Relaxed point defects in Al19Cu11Mg3Te37 (P1)

Each is one defect in a periodic cell, named by the atoms that it adds and removes. Nearby atoms may have rearranged, and its site needn't be the most stable one. Unless it was free, the lattice is the bulk crystal's, which may come from another functional.

One interstitial H atom (Al19Cu11HMg3Te37), relaxed in r2SCAN with the lattice free:
71
Lattice="-0.9758 -0.9637 -5.8843 1.4568 -16.5019 11.7129 -19.9325 -0.9569 -5.8141" pbc="T T T"
Te -12.509 -1.655 -8.554
Te -14.879 -4.978 -7.603
Te -18.426 -2.576 -7.459
Al -10.519 -2.724 -7.186
Cu -12.966 -5.976 -6.205
Al -16.457 -3.52 -6.019
Al -19.821 -1.116 -5.797
Te -11.547 -4.094 -5.163
Cu -18.863 -6.735 -5.084
Te -14.954 -1.582 -4.963
Mg -6.712 -1.683 -4.893
Te -13.881 -7.41 -4.266
Te -17.484 -4.839 -4
Te -1.956 -2.347 -3.89
Al -9.488 -5.105 -3.825
Cu -12.987 -2.582 -3.647
Te -16.487 -10.753 -3.285
Cu -11.987 -8.424 -2.856
Te -4.329 -5.633 -2.936
Te -7.962 -3.226 -2.791
Al -15.462 -5.9 -2.746
Te -18.833 -14.102 -2.363
Al -14.467 -11.762 -1.905
Te -6.98 -9.126 -1.906
Te -10.574 -6.528 -1.852
Cu -17.888 -9.225 -1.745
Al -2.33 -6.714 -1.599
Al -4.021 -0.354 -1.508
Cu -16.94 -15.141 -0.953
Te -12.92 -9.849 -0.922
Te -0.774 -4.792 -0.756
Te -16.478 -7.326 -0.734
Al -8.541 -7.541 -0.476
Te -4.413 -2.704 -0.473
Te -15.533 -13.213 0.045
Te -18.795 -10.653 0.193
Te -3.412 -8.329 0.215
Te -7.04 -5.55 0.371
Cu -11.025 -10.869 0.486
Al -14.461 -8.342 0.628
Al -2.247 -3.367 0.897
Te -17.843 -16.563 0.986
Te -6.069 -11.354 1.215
Al -13.504 -14.204 1.435
Te -9.614 -8.973 1.492
Cu -16.922 -11.702 1.604
Al -1.39 -9.154 1.687
Mg -4.928 -6.661 1.861
Te -8.641 -14.802 2.263
Cu -15.962 -17.602 2.422
Te -11.952 -12.292 2.421
Mg -3.997 -12.526 2.704
Te 0.163 -7.243 2.659
Al -7.576 -9.963 2.876
Te -14.544 -15.667 3.373
Al -6.587 -15.752 3.652
Te -2.426 -10.47 3.737
Cu -10.055 -13.33 3.826
Te -1.358 -16.336 4.54
Al -12.52 -16.654 4.772
Te -8.659 -11.41 4.823
Te -5.056 -13.966 4.865
Al -0.416 -11.607 5.015
H -4.455 -17.026 5.401
Te -7.658 -17.231 5.579
Te -10.986 -14.733 5.774
Al -6.616 -12.355 6.223
Te -1.49 -13.15 6.864
Cu -9.071 -15.758 7.163
Te -3.878 -16.094 8.093
Al 0.521 -14.095 8.287
